Relaxed structures from a DFT study of an adlayer of atomic Cl on Si-terminated TiSi(210) (axes b < c < a)

They can include metastable forms and reference structures, such as a clean host or a free molecule. Learned potentials proposed many of the starting structures, and made any amorphous part.

A slab (ClSi32Ti32), relaxed in rev-vdW-DF2 with the first 36 atoms held:
65
Lattice="10.9641 0 0 -4.5495 8.8918 0 0 0 25" pbc="T T F"
Si -0.157 1.901 6
Si 4.657 3.206 6
Si -2.432 6.347 6
Si 2.382 7.652 6
Ti 2.087 3.151 6.142
Ti 6.984 4.295 6.142
Ti -0.188 7.597 6.142
Ti 4.709 8.741 6.142
Ti 1.447 0.019 6.636
Ti 6.344 1.162 6.636
Ti -0.828 4.465 6.636
Ti 4.069 5.608 6.636
Si 3.774 1.107 6.778
Si 8.588 2.413 6.778
Si 1.499 5.553 6.778
Si 6.313 6.859 6.778
Si 8.401 0.67 8.426
Si 2.251 1.975 8.426
Si 6.126 5.116 8.426
Si -0.024 6.421 8.426
Ti -0.319 1.92 8.568
Ti 4.578 3.064 8.568
Ti -2.594 6.366 8.568
Ti 2.303 7.51 8.568
Ti 7.73 3.234 9.062
Ti 1.663 4.377 9.062
Ti 5.455 7.68 9.062
Ti -0.612 8.823 9.062
Si 6.182 1.181 9.204
Si -0.907 4.322 9.204
Si 3.907 5.627 9.204
Si -3.182 8.768 9.204
Si -0.155 0.744 10.852
Si 3.72 3.885 10.852
Si -2.43 5.19 10.852
Si 1.445 8.331 10.852
Ti 8.229 0.695 11.017
Ti 2.172 1.825 11.032
Ti -0.103 6.274 11.034
Ti 5.962 5.132 11.053
Ti 5.327 2.001 11.5
Ti -0.737 3.142 11.498
Ti 3.045 6.454 11.503
Ti -3.024 7.588 11.51
Si 1.521 4.355 11.618
Si 5.349 7.585 11.627
Si -0.758 8.794 11.621
Si 7.643 3.117 11.703
Ti 3.593 3.936 13.349
Ti 1.302 8.375 13.348
Ti -0.198 0.638 13.351
Ti -2.486 5.098 13.357
Si 1.313 2.74 13.515
Si 6.18 3.926 13.537
Si -0.97 7.179 13.531
Si 3.897 8.374 13.477
Ti 2.916 0.828 13.758
Ti 0.666 5.284 13.761
Ti 5.588 6.357 13.775
Si 5.165 1.863 14.141
Ti 7.851 1.89 14.091
Si -0.911 3.227 14.144
Si 2.958 6.309 14.18
Si -3.212 7.631 14.19
Cl 7.862 1.622 16.325

A slab (ClSi32Ti32), relaxed in rev-vdW-DF2 with the first 36 atoms held:
65
Lattice="10.9641 0 0 -4.5495 8.8918 0 0 0 25" pbc="T T F"
Si -0.157 1.901 6
Si 4.657 3.206 6
Si -2.432 6.347 6
Si 2.382 7.652 6
Ti 2.087 3.151 6.142
Ti 6.984 4.295 6.142
Ti -0.188 7.597 6.142
Ti 4.709 8.741 6.142
Ti 1.447 0.019 6.636
Ti 6.344 1.162 6.636
Ti -0.828 4.465 6.636
Ti 4.069 5.608 6.636
Si 3.774 1.107 6.778
Si 8.588 2.413 6.778
Si 1.499 5.553 6.778
Si 6.313 6.859 6.778
Si 8.401 0.67 8.426
Si 2.251 1.975 8.426
Si 6.126 5.116 8.426
Si -0.024 6.421 8.426
Ti -0.319 1.92 8.568
Ti 4.578 3.064 8.568
Ti -2.594 6.366 8.568
Ti 2.303 7.51 8.568
Ti 7.73 3.234 9.062
Ti 1.663 4.377 9.062
Ti 5.455 7.68 9.062
Ti -0.612 8.823 9.062
Si 6.182 1.181 9.204
Si -0.907 4.322 9.204
Si 3.907 5.627 9.204
Si -3.182 8.768 9.204
Si -0.155 0.744 10.852
Si 3.72 3.885 10.852
Si -2.43 5.19 10.852
Si 1.445 8.331 10.852
Ti 8.233 0.682 11.046
Ti 2.174 1.83 11.033
Ti 5.96 5.153 11.018
Ti -0.109 6.271 11.048
Ti 5.319 1.99 11.489
Ti -0.746 3.142 11.5
Ti 3.047 6.443 11.512
Ti -3.024 7.589 11.496
Si 7.631 3.132 11.605
Si 1.514 4.352 11.622
Si -0.757 8.79 11.622
Si 5.357 7.573 11.68
Ti -0.26 0.691 13.34
Ti 3.567 3.922 13.346
Si 6.118 3.859 13.353
Ti -2.558 5.092 13.429
Ti 1.317 8.366 13.356
Si 1.285 2.747 13.528
Si 3.903 8.362 13.55
Si -0.973 7.192 13.56
Ti 2.962 0.881 13.744
Ti 7.859 1.907 13.759
Ti 0.659 5.288 13.764
Ti 5.663 6.335 13.931
Si -3.189 7.836 14.068
Si 5.252 1.845 14.191
Si -0.958 3.216 14.181
Si 2.966 6.287 14.193
Cl 7.083 5.472 15.716

A slab (Cl2Si32Ti32), relaxed in rev-vdW-DF2 with the first 36 atoms held:
66
Lattice="10.9641 0 0 -4.5495 8.8918 0 0 0 25" pbc="T T F"
Si -0.157 1.901 6
Si 4.657 3.206 6
Si -2.432 6.347 6
Si 2.382 7.652 6
Ti 2.087 3.151 6.142
Ti 6.984 4.295 6.142
Ti -0.188 7.597 6.142
Ti 4.709 8.741 6.142
Ti 1.447 0.019 6.636
Ti 6.344 1.162 6.636
Ti -0.828 4.465 6.636
Ti 4.069 5.608 6.636
Si 3.774 1.107 6.778
Si 8.588 2.413 6.778
Si 1.499 5.553 6.778
Si 6.313 6.859 6.778
Si 8.401 0.67 8.426
Si 2.251 1.975 8.426
Si 6.126 5.116 8.426
Si -0.024 6.421 8.426
Ti -0.319 1.92 8.568
Ti 4.578 3.064 8.568
Ti -2.594 6.366 8.568
Ti 2.303 7.51 8.568
Ti 7.73 3.234 9.062
Ti 1.663 4.377 9.062
Ti 5.455 7.68 9.062
Ti -0.612 8.823 9.062
Si 6.182 1.181 9.204
Si -0.907 4.322 9.204
Si 3.907 5.627 9.204
Si -3.182 8.768 9.204
Si -0.155 0.744 10.852
Si 3.72 3.885 10.852
Si -2.43 5.19 10.852
Si 1.445 8.331 10.852
Ti 8.233 0.687 11.013
Ti 2.168 1.83 11.009
Ti 5.967 5.126 11.043
Ti -0.109 6.288 11.05
Ti 5.34 2.016 11.479
Ti -0.726 3.14 11.493
Ti 3.046 6.454 11.505
Ti -3.014 7.595 11.502
Si 1.523 4.362 11.618
Si 5.352 7.577 11.62
Si 7.657 3.111 11.693
Si -0.761 8.83 11.698
Ti -0.19 0.617 13.347
Ti 3.612 3.942 13.346
Ti -2.463 5.085 13.351
Ti 1.324 8.359 13.356
Si 1.323 2.727 13.469
Si 6.201 3.92 13.521
Si -0.959 7.175 13.542
Si 3.908 8.362 13.478
Ti 0.671 5.273 13.768
Ti 5.575 6.336 13.765
Ti 2.891 0.815 14.101
Si 5.205 1.862 14.089
Ti 7.862 1.879 14.083
Si -0.888 3.202 14.14
Si -3.23 7.551 14.144
Si 2.959 6.306 14.184
Cl 2.676 0.969 16.328
Cl 7.882 1.571 16.305

A slab (Cl2Si32Ti32), relaxed in rev-vdW-DF2 with the first 36 atoms held:
66
Lattice="10.9641 0 0 -4.5495 8.8918 0 0 0 25" pbc="T T F"
Si -0.157 1.901 6
Si 4.657 3.206 6
Si -2.432 6.347 6
Si 2.382 7.652 6
Ti 2.087 3.151 6.142
Ti 6.984 4.295 6.142
Ti -0.188 7.597 6.142
Ti 4.709 8.741 6.142
Ti 1.447 0.019 6.636
Ti 6.344 1.162 6.636
Ti -0.828 4.465 6.636
Ti 4.069 5.608 6.636
Si 3.774 1.107 6.778
Si 8.588 2.413 6.778
Si 1.499 5.553 6.778
Si 6.313 6.859 6.778
Si 8.401 0.67 8.426
Si 2.251 1.975 8.426
Si 6.126 5.116 8.426
Si -0.024 6.421 8.426
Ti -0.319 1.92 8.568
Ti 4.578 3.064 8.568
Ti -2.594 6.366 8.568
Ti 2.303 7.51 8.568
Ti 7.73 3.234 9.062
Ti 1.663 4.377 9.062
Ti 5.455 7.68 9.062
Ti -0.612 8.823 9.062
Si 6.182 1.181 9.204
Si -0.907 4.322 9.204
Si 3.907 5.627 9.204
Si -3.182 8.768 9.204
Si -0.155 0.744 10.852
Si 3.72 3.885 10.852
Si -2.43 5.19 10.852
Si 1.445 8.331 10.852
Ti 8.238 0.679 11.028
Ti 2.17 1.833 11.025
Ti 5.963 5.126 11.027
Ti -0.104 6.279 11.026
Ti 5.331 2.01 11.495
Ti -0.734 3.144 11.499
Ti 3.056 6.457 11.496
Ti -3.009 7.59 11.5
Si 1.519 4.361 11.611
Si -0.756 8.807 11.611
Si 7.65 3.115 11.697
Si 5.375 7.561 11.698
Ti 3.58 3.95 13.344
Ti 1.305 8.396 13.344
Ti -0.197 0.658 13.356
Ti -2.472 5.104 13.356
Si 1.313 2.749 13.517
Si 6.173 3.936 13.48
Si -0.962 7.195 13.517
Si 3.9 8.384 13.486
Ti 2.921 0.839 13.749
Ti 0.647 5.285 13.749
Si 5.161 1.892 14.139
Ti 7.848 1.907 14.095
Si -0.907 3.228 14.145
Si 2.887 6.339 14.141
Ti 5.575 6.349 14.096
Si -3.183 7.675 14.145
Cl 7.853 1.675 16.321
Cl 5.601 6.068 16.316

A slab (Cl2Si32Ti32), relaxed in rev-vdW-DF2 with the first 36 atoms held:
66
Lattice="10.9641 0 0 -4.5495 8.8918 0 0 0 25" pbc="T T F"
Si -0.157 1.901 6
Si 4.657 3.206 6
Si -2.432 6.347 6
Si 2.382 7.652 6
Ti 2.087 3.151 6.142
Ti 6.984 4.295 6.142
Ti -0.188 7.597 6.142
Ti 4.709 8.741 6.142
Ti 1.447 0.019 6.636
Ti 6.344 1.162 6.636
Ti -0.828 4.465 6.636
Ti 4.069 5.608 6.636
Si 3.774 1.107 6.778
Si 8.588 2.413 6.778
Si 1.499 5.553 6.778
Si 6.313 6.859 6.778
Si 8.401 0.67 8.426
Si 2.251 1.975 8.426
Si 6.126 5.116 8.426
Si -0.024 6.421 8.426
Ti -0.319 1.92 8.568
Ti 4.578 3.064 8.568
Ti -2.594 6.366 8.568
Ti 2.303 7.51 8.568
Ti 7.73 3.234 9.062
Ti 1.663 4.377 9.062
Ti 5.455 7.68 9.062
Ti -0.612 8.823 9.062
Si 6.182 1.181 9.204
Si -0.907 4.322 9.204
Si 3.907 5.627 9.204
Si -3.182 8.768 9.204
Si -0.155 0.744 10.852
Si 3.72 3.885 10.852
Si -2.43 5.19 10.852
Si 1.445 8.331 10.852
Ti 8.238 0.678 11.036
Ti 2.168 1.845 11.049
Ti 5.966 5.147 11.014
Ti -0.114 6.274 11.022
Ti 5.321 1.99 11.493
Ti -0.735 3.148 11.49
Ti 3.056 6.456 11.504
Ti -3.013 7.585 11.494
Si 7.634 3.126 11.598
Si -0.755 8.797 11.621
Si 1.508 4.388 11.698
Si 5.368 7.57 11.667
Ti -0.239 0.683 13.339
Ti 3.592 3.91 13.351
Si 6.13 3.853 13.358
Ti -2.55 5.072 13.409
Ti 1.337 8.374 13.353
Si 1.3 2.744 13.536
Si -0.959 7.177 13.507
Si 3.926 8.361 13.536
Ti 7.854 1.893 13.747
Ti 2.974 0.877 13.753
Ti 5.675 6.335 13.906
Si -0.971 3.154 14.137
Ti 0.65 5.283 14.1
Si -3.163 7.828 14.062
Si 5.26 1.843 14.197
Si 3.035 6.283 14.159
Cl 7.182 5.529 15.669
Cl 0.456 5.445 16.331

A slab (Cl2Si32Ti32), relaxed in rev-vdW-DF2 with the first 36 atoms held:
66
Lattice="10.9641 0 0 -4.5495 8.8918 0 0 0 25" pbc="T T F"
Si -0.157 1.901 6
Si 4.657 3.206 6
Si -2.432 6.347 6
Si 2.382 7.652 6
Ti 2.087 3.151 6.142
Ti 6.984 4.295 6.142
Ti -0.188 7.597 6.142
Ti 4.709 8.741 6.142
Ti 1.447 0.019 6.636
Ti 6.344 1.162 6.636
Ti -0.828 4.465 6.636
Ti 4.069 5.608 6.636
Si 3.774 1.107 6.778
Si 8.588 2.413 6.778
Si 1.499 5.553 6.778
Si 6.313 6.859 6.778
Si 8.401 0.67 8.426
Si 2.251 1.975 8.426
Si 6.126 5.116 8.426
Si -0.024 6.421 8.426
Ti -0.319 1.92 8.568
Ti 4.578 3.064 8.568
Ti -2.594 6.366 8.568
Ti 2.303 7.51 8.568
Ti 7.73 3.234 9.062
Ti 1.663 4.377 9.062
Ti 5.455 7.68 9.062
Ti -0.612 8.823 9.062
Si 6.182 1.181 9.204
Si -0.907 4.322 9.204
Si 3.907 5.627 9.204
Si -3.182 8.768 9.204
Si -0.155 0.744 10.852
Si 3.72 3.885 10.852
Si -2.43 5.19 10.852
Si 1.445 8.331 10.852
Ti 8.234 0.677 11.023
Ti 2.172 1.836 11.027
Ti 5.97 5.14 11.029
Ti -0.109 6.28 11.04
Ti 5.328 1.993 11.48
Ti -0.731 3.144 11.487
Ti 3.05 6.455 11.507
Ti -3.023 7.59 11.498
Si 1.516 4.367 11.613
Si -0.761 8.796 11.614
Si 7.66 3.107 11.674
Si 5.363 7.573 11.677
Ti -0.244 0.702 13.338
Ti 3.572 3.943 13.343
Ti 1.301 8.375 13.348
Si 6.118 3.863 13.361
Ti -2.552 5.11 13.428
Si 1.294 2.765 13.514
Si 3.897 8.381 13.5
Si -0.976 7.2 13.561
Ti 2.936 0.881 13.727
Ti 0.665 5.304 13.753
Ti 5.657 6.345 13.93
Si 5.175 1.867 14.144
Ti 7.844 1.912 14.082
Si -0.927 3.264 14.135
Si -3.193 7.835 14.069
Si 2.965 6.319 14.188
Cl 7.098 5.489 15.697
Cl 7.84 1.721 16.317

A slab (Cl3Si32Ti32), relaxed in rev-vdW-DF2 with the first 36 atoms held:
67
Lattice="10.9641 0 0 -4.5495 8.8918 0 0 0 25" pbc="T T F"
Si -0.157 1.901 6
Si 4.657 3.206 6
Si -2.432 6.347 6
Si 2.382 7.652 6
Ti 2.087 3.151 6.142
Ti 6.984 4.295 6.142
Ti -0.188 7.597 6.142
Ti 4.709 8.741 6.142
Ti 1.447 0.019 6.636
Ti 6.344 1.162 6.636
Ti -0.828 4.465 6.636
Ti 4.069 5.608 6.636
Si 3.774 1.107 6.778
Si 8.588 2.413 6.778
Si 1.499 5.553 6.778
Si 6.313 6.859 6.778
Si 8.401 0.67 8.426
Si 2.251 1.975 8.426
Si 6.126 5.116 8.426
Si -0.024 6.421 8.426
Ti -0.319 1.92 8.568
Ti 4.578 3.064 8.568
Ti -2.594 6.366 8.568
Ti 2.303 7.51 8.568
Ti 7.73 3.234 9.062
Ti 1.663 4.377 9.062
Ti 5.455 7.68 9.062
Ti -0.612 8.823 9.062
Si 6.182 1.181 9.204
Si -0.907 4.322 9.204
Si 3.907 5.627 9.204
Si -3.182 8.768 9.204
Si -0.155 0.744 10.852
Si 3.72 3.885 10.852
Si -2.43 5.19 10.852
Si 1.445 8.331 10.852
Ti 8.242 0.673 11.02
Ti 2.164 1.848 11.039
Ti 5.967 5.117 11.024
Ti -0.111 6.283 11.005
Ti 5.331 2.01 11.499
Ti -0.72 3.152 11.48
Ti 3.067 6.47 11.477
Ti -3 7.588 11.493
Si -0.756 8.813 11.61
Si 7.653 3.108 11.693
Si 1.516 4.397 11.687
Si 5.387 7.553 11.689
Ti 3.597 3.936 13.35
Ti 1.319 8.403 13.344
Ti -0.178 0.646 13.35
Ti -2.469 5.084 13.355
Si 1.321 2.744 13.522
Si 6.179 3.926 13.484
Si -0.955 7.184 13.467
Si 3.917 8.379 13.473
Ti 2.92 0.826 13.755
Si 5.157 1.885 14.144
Ti 7.824 1.881 14.101
Si -0.934 3.133 14.085
Ti 0.612 5.269 14.087
Si 2.921 6.335 14.091
Ti 5.578 6.342 14.092
Si -3.165 7.647 14.14
Cl 7.817 1.652 16.322
Cl 0.364 5.427 16.306
Cl 5.595 6.074 16.308

A slab (Cl3Si32Ti32), relaxed in rev-vdW-DF2 with the first 36 atoms held:
67
Lattice="10.9641 0 0 -4.5495 8.8918 0 0 0 25" pbc="T T F"
Si -0.157 1.901 6
Si 4.657 3.206 6
Si -2.432 6.347 6
Si 2.382 7.652 6
Ti 2.087 3.151 6.142
Ti 6.984 4.295 6.142
Ti -0.188 7.597 6.142
Ti 4.709 8.741 6.142
Ti 1.447 0.019 6.636
Ti 6.344 1.162 6.636
Ti -0.828 4.465 6.636
Ti 4.069 5.608 6.636
Si 3.774 1.107 6.778
Si 8.588 2.413 6.778
Si 1.499 5.553 6.778
Si 6.313 6.859 6.778
Si 8.401 0.67 8.426
Si 2.251 1.975 8.426
Si 6.126 5.116 8.426
Si -0.024 6.421 8.426
Ti -0.319 1.92 8.568
Ti 4.578 3.064 8.568
Ti -2.594 6.366 8.568
Ti 2.303 7.51 8.568
Ti 7.73 3.234 9.062
Ti 1.663 4.377 9.062
Ti 5.455 7.68 9.062
Ti -0.612 8.823 9.062
Si 6.182 1.181 9.204
Si -0.907 4.322 9.204
Si 3.907 5.627 9.204
Si -3.182 8.768 9.204
Si -0.155 0.744 10.852
Si 3.72 3.885 10.852
Si -2.43 5.19 10.852
Si 1.445 8.331 10.852
Ti 8.238 0.672 11.014
Ti 2.168 1.85 11.04
Ti 5.975 5.133 11.024
Ti -0.115 6.282 11.015
Ti 5.329 1.992 11.483
Ti -0.718 3.15 11.47
Ti 3.059 6.466 11.501
Ti -3.013 7.585 11.492
Si -0.759 8.801 11.613
Si 7.662 3.1 11.67
Si 1.512 4.402 11.688
Si 5.373 7.568 11.666
Ti -0.222 0.691 13.337
Ti 3.589 3.931 13.348
Ti 1.319 8.383 13.347
Si 6.125 3.854 13.361
Ti -2.553 5.092 13.413
Si 1.303 2.76 13.52
Si -0.965 7.185 13.51
Si 3.919 8.381 13.494
Ti 2.94 0.873 13.737
Ti 5.666 6.343 13.911
Si 5.176 1.863 14.149
Ti 7.826 1.894 14.089
Si -0.952 3.187 14.083
Ti 0.65 5.294 14.088
Si -3.17 7.812 14.063
Si 3.029 6.315 14.156
Cl 7.152 5.499 15.668
Cl 7.797 1.704 16.319
Cl 0.453 5.449 16.314

A slab (Cl3Si32Ti32), relaxed in rev-vdW-DF2 with the first 36 atoms held:
67
Lattice="10.9641 0 0 -4.5495 8.8918 0 0 0 25" pbc="T T F"
Si -0.157 1.901 6
Si 4.657 3.206 6
Si -2.432 6.347 6
Si 2.382 7.652 6
Ti 2.087 3.151 6.142
Ti 6.984 4.295 6.142
Ti -0.188 7.597 6.142
Ti 4.709 8.741 6.142
Ti 1.447 0.019 6.636
Ti 6.344 1.162 6.636
Ti -0.828 4.465 6.636
Ti 4.069 5.608 6.636
Si 3.774 1.107 6.778
Si 8.588 2.413 6.778
Si 1.499 5.553 6.778
Si 6.313 6.859 6.778
Si 8.401 0.67 8.426
Si 2.251 1.975 8.426
Si 6.126 5.116 8.426
Si -0.024 6.421 8.426
Ti -0.319 1.92 8.568
Ti 4.578 3.064 8.568
Ti -2.594 6.366 8.568
Ti 2.303 7.51 8.568
Ti 7.73 3.234 9.062
Ti 1.663 4.377 9.062
Ti 5.455 7.68 9.062
Ti -0.612 8.823 9.062
Si 6.182 1.181 9.204
Si -0.907 4.322 9.204
Si 3.907 5.627 9.204
Si -3.182 8.768 9.204
Si -0.155 0.744 10.852
Si 3.72 3.885 10.852
Si -2.43 5.19 10.852
Si 1.445 8.331 10.852
Ti 8.237 0.686 11.026
Ti 2.161 1.847 11.033
Ti 5.967 5.145 11.013
Ti -0.114 6.286 11.03
Ti 5.333 2.008 11.498
Ti -0.721 3.145 11.494
Ti 3.052 6.458 11.503
Ti -3.013 7.572 11.485
Si 7.642 3.13 11.594
Si 5.357 7.573 11.636
Si 1.517 4.391 11.7
Si -0.762 8.832 11.705
Ti -0.249 0.67 13.337
Ti 3.622 3.924 13.353
Si 6.173 3.884 13.396
Ti -2.498 5.058 13.363
Ti 1.357 8.371 13.359
Si 1.323 2.726 13.506
Si -0.928 7.169 13.493
Si 3.926 8.362 13.529
Ti 7.885 1.899 13.736
Ti 5.641 6.349 13.827
Ti 2.99 0.867 14.113
Si -0.937 3.143 14.142
Ti 0.668 5.277 14.104
Si -3.186 7.803 14.057
Si 5.325 1.851 14.164
Si 3.045 6.284 14.159
Cl 7.461 5.983 15.57
Cl 0.485 5.453 16.329
Cl 2.832 0.942 16.353

A slab (Cl3Si32Ti32), relaxed in rev-vdW-DF2 with the first 36 atoms held:
67
Lattice="10.9641 0 0 -4.5495 8.8918 0 0 0 25" pbc="T T F"
Si -0.157 1.901 6
Si 4.657 3.206 6
Si -2.432 6.347 6
Si 2.382 7.652 6
Ti 2.087 3.151 6.142
Ti 6.984 4.295 6.142
Ti -0.188 7.597 6.142
Ti 4.709 8.741 6.142
Ti 1.447 0.019 6.636
Ti 6.344 1.162 6.636
Ti -0.828 4.465 6.636
Ti 4.069 5.608 6.636
Si 3.774 1.107 6.778
Si 8.588 2.413 6.778
Si 1.499 5.553 6.778
Si 6.313 6.859 6.778
Si 8.401 0.67 8.426
Si 2.251 1.975 8.426
Si 6.126 5.116 8.426
Si -0.024 6.421 8.426
Ti -0.319 1.92 8.568
Ti 4.578 3.064 8.568
Ti -2.594 6.366 8.568
Ti 2.303 7.51 8.568
Ti 7.73 3.234 9.062
Ti 1.663 4.377 9.062
Ti 5.455 7.68 9.062
Ti -0.612 8.823 9.062
Si 6.182 1.181 9.204
Si -0.907 4.322 9.204
Si 3.907 5.627 9.204
Si -3.182 8.768 9.204
Si -0.155 0.744 10.852
Si 3.72 3.885 10.852
Si -2.43 5.19 10.852
Si 1.445 8.331 10.852
Ti 8.24 0.669 11.026
Ti 2.165 1.831 11.011
Ti 5.966 5.117 11.031
Ti -0.112 6.292 11.021
Ti -2.985 7.595 11.449
Ti 5.333 2.014 11.499
Ti -0.738 3.144 11.473
Ti 3.066 6.46 11.502
Si 1.511 4.387 11.581
Si 7.652 3.096 11.691
Si 5.391 7.557 11.708
Si -0.758 8.836 11.658
Ti 3.588 3.962 13.34
Ti -2.437 5.054 13.338
Ti -0.133 0.63 13.434
Si 1.314 2.8 13.374
Ti 1.321 8.395 13.351
Si 6.185 3.914 13.483
Si -0.948 7.185 13.504
Si 3.921 8.373 13.499
Ti 0.634 5.273 13.743
Ti 2.835 0.814 13.89
Si -3.216 7.447 13.991
Si 5.131 1.874 14.149
Ti 7.843 1.891 14.102
Si -0.884 3.199 14.128
Si 2.868 6.33 14.148
Ti 5.52 6.305 14.126
Cl 1.304 0.852 15.742
Cl 7.881 1.673 16.322
Cl 5.545 6.145 16.35

A slab (Cl4Si32Ti32), relaxed in rev-vdW-DF2 with the first 36 atoms held:
68
Lattice="10.9641 0 0 -4.5495 8.8918 0 0 0 25" pbc="T T F"
Si -0.157 1.901 6
Si 4.657 3.206 6
Si -2.432 6.347 6
Si 2.382 7.652 6
Ti 2.087 3.151 6.142
Ti 6.984 4.295 6.142
Ti -0.188 7.597 6.142
Ti 4.709 8.741 6.142
Ti 1.447 0.019 6.636
Ti 6.344 1.162 6.636
Ti -0.828 4.465 6.636
Ti 4.069 5.608 6.636
Si 3.774 1.107 6.778
Si 8.588 2.413 6.778
Si 1.499 5.553 6.778
Si 6.313 6.859 6.778
Si 8.401 0.67 8.426
Si 2.251 1.975 8.426
Si 6.126 5.116 8.426
Si -0.024 6.421 8.426
Ti -0.319 1.92 8.568
Ti 4.578 3.064 8.568
Ti -2.594 6.366 8.568
Ti 2.303 7.51 8.568
Ti 7.73 3.234 9.062
Ti 1.663 4.377 9.062
Ti 5.455 7.68 9.062
Ti -0.612 8.823 9.062
Si 6.182 1.181 9.204
Si -0.907 4.322 9.204
Si 3.907 5.627 9.204
Si -3.182 8.768 9.204
Si -0.155 0.744 10.852
Si 3.72 3.885 10.852
Si -2.43 5.19 10.852
Si 1.445 8.331 10.852
Ti 8.245 0.666 11.016
Ti 2.157 1.853 11.017
Ti 5.97 5.112 11.016
Ti -0.117 6.298 11.017
Ti 5.345 2.023 11.478
Ti -0.713 3.151 11.478
Ti 3.07 6.469 11.477
Ti -2.988 7.597 11.477
Si 7.664 3.102 11.684
Si 1.517 4.402 11.685
Si 5.389 7.547 11.684
Si -0.758 8.848 11.685
Ti -0.179 0.624 13.349
Ti -2.453 5.07 13.349
Ti 3.607 3.942 13.351
Ti 1.332 8.387 13.352
Si 1.325 2.73 13.476
Si 6.195 3.923 13.472
Si -0.95 7.176 13.476
Si 3.92 8.369 13.472
Ti 2.89 0.806 14.096
Si 5.188 1.885 14.088
Ti 7.827 1.873 14.094
Si -0.92 3.111 14.088
Ti 0.615 5.253 14.096
Si 2.913 6.331 14.088
Ti 5.552 6.319 14.094
Si -3.195 7.556 14.088
Cl 2.682 0.939 16.311
Cl 7.815 1.615 16.307
Cl 0.404 5.393 16.31
Cl 5.537 6.067 16.308

A slab (Cl4Si32Ti32), relaxed in rev-vdW-DF2 with the first 36 atoms held:
68
Lattice="10.9641 0 0 -4.5495 8.8918 0 0 0 25" pbc="T T F"
Si -0.157 1.901 6
Si 4.657 3.206 6
Si -2.432 6.347 6
Si 2.382 7.652 6
Ti 2.087 3.151 6.142
Ti 6.984 4.295 6.142
Ti -0.188 7.597 6.142
Ti 4.709 8.741 6.142
Ti 1.447 0.019 6.636
Ti 6.344 1.162 6.636
Ti -0.828 4.465 6.636
Ti 4.069 5.608 6.636
Si 3.774 1.107 6.778
Si 8.588 2.413 6.778
Si 1.499 5.553 6.778
Si 6.313 6.859 6.778
Si 8.401 0.67 8.426
Si 2.251 1.975 8.426
Si 6.126 5.116 8.426
Si -0.024 6.421 8.426
Ti -0.319 1.92 8.568
Ti 4.578 3.064 8.568
Ti -2.594 6.366 8.568
Ti 2.303 7.51 8.568
Ti 7.73 3.234 9.062
Ti 1.663 4.377 9.062
Ti 5.455 7.68 9.062
Ti -0.612 8.823 9.062
Si 6.182 1.181 9.204
Si -0.907 4.322 9.204
Si 3.907 5.627 9.204
Si -3.182 8.768 9.204
Si -0.155 0.744 10.852
Si 3.72 3.885 10.852
Si -2.43 5.19 10.852
Si 1.445 8.331 10.852
Ti 8.241 0.672 11.021
Ti 2.154 1.853 11.028
Ti 5.967 5.111 10.996
Ti -0.12 6.298 11.018
Ti 5.35 2.035 11.453
Ti -0.726 3.148 11.5
Ti 3.065 6.457 11.456
Ti -2.977 7.602 11.479
Si 7.659 3.108 11.657
Si 1.501 4.402 11.685
Si 5.402 7.531 11.655
Si -0.748 8.857 11.698
Ti -0.18 0.617 13.345
Ti 3.583 3.979 13.336
Ti -2.443 5.067 13.348
Si 3.968 8.325 13.388
Ti 1.362 8.447 13.438
Si 1.305 2.736 13.489
Si 6.196 3.939 13.458
Si -0.939 7.189 13.486
Ti 7.79 1.83 13.893
Si 5.077 1.97 13.999
Ti 2.861 0.796 14.122
Si -0.968 3.071 14.149
Ti 0.606 5.249 14.107
Si 2.916 6.331 14.07
Ti 5.543 6.317 14.089
Si -3.201 7.543 14.089
Cl 6.911 0.58 15.738
Cl 2.722 0.892 16.341
Cl 0.427 5.408 16.321
Cl 5.525 6.068 16.309

A slab (Cl4Si32Ti32), relaxed in rev-vdW-DF2 with the first 36 atoms held:
68
Lattice="10.9641 0 0 -4.5495 8.8918 0 0 0 25" pbc="T T F"
Si -0.157 1.901 6
Si 4.657 3.206 6
Si -2.432 6.347 6
Si 2.382 7.652 6
Ti 2.087 3.151 6.142
Ti 6.984 4.295 6.142
Ti -0.188 7.597 6.142
Ti 4.709 8.741 6.142
Ti 1.447 0.019 6.636
Ti 6.344 1.162 6.636
Ti -0.828 4.465 6.636
Ti 4.069 5.608 6.636
Si 3.774 1.107 6.778
Si 8.588 2.413 6.778
Si 1.499 5.553 6.778
Si 6.313 6.859 6.778
Si 8.401 0.67 8.426
Si 2.251 1.975 8.426
Si 6.126 5.116 8.426
Si -0.024 6.421 8.426
Ti -0.319 1.92 8.568
Ti 4.578 3.064 8.568
Ti -2.594 6.366 8.568
Ti 2.303 7.51 8.568
Ti 7.73 3.234 9.062
Ti 1.663 4.377 9.062
Ti 5.455 7.68 9.062
Ti -0.612 8.823 9.062
Si 6.182 1.181 9.204
Si -0.907 4.322 9.204
Si 3.907 5.627 9.204
Si -3.182 8.768 9.204
Si -0.155 0.744 10.852
Si 3.72 3.885 10.852
Si -2.43 5.19 10.852
Si 1.445 8.331 10.852
Ti 8.236 0.678 11.005
Ti 2.159 1.854 11.025
Ti 5.976 5.134 11.021
Ti -0.117 6.295 11.024
Ti 5.347 2.013 11.477
Ti -0.706 3.147 11.477
Ti 3.054 6.467 11.501
Ti -3.014 7.574 11.486
Si 5.361 7.571 11.633
Si 7.671 3.106 11.665
Si 1.518 4.405 11.69
Si -0.765 8.838 11.7
Ti -0.234 0.677 13.338
Ti 3.621 3.947 13.349
Si 6.173 3.891 13.402
Ti -2.497 5.078 13.364
Ti 1.339 8.381 13.357
Si 1.329 2.743 13.493
Si -0.936 7.178 13.489
Si 3.92 8.376 13.483
Ti 5.629 6.354 13.826
Ti 2.951 0.859 14.114
Si 5.228 1.881 14.102
Ti 7.853 1.896 14.072
Si -0.916 3.177 14.091
Ti 0.665 5.291 14.093
Si -3.197 7.783 14.062
Si 3.036 6.315 14.159
Cl 7.459 6.001 15.581
Cl 7.823 1.695 16.303
Cl 0.468 5.494 16.311
Cl 2.802 0.893 16.35
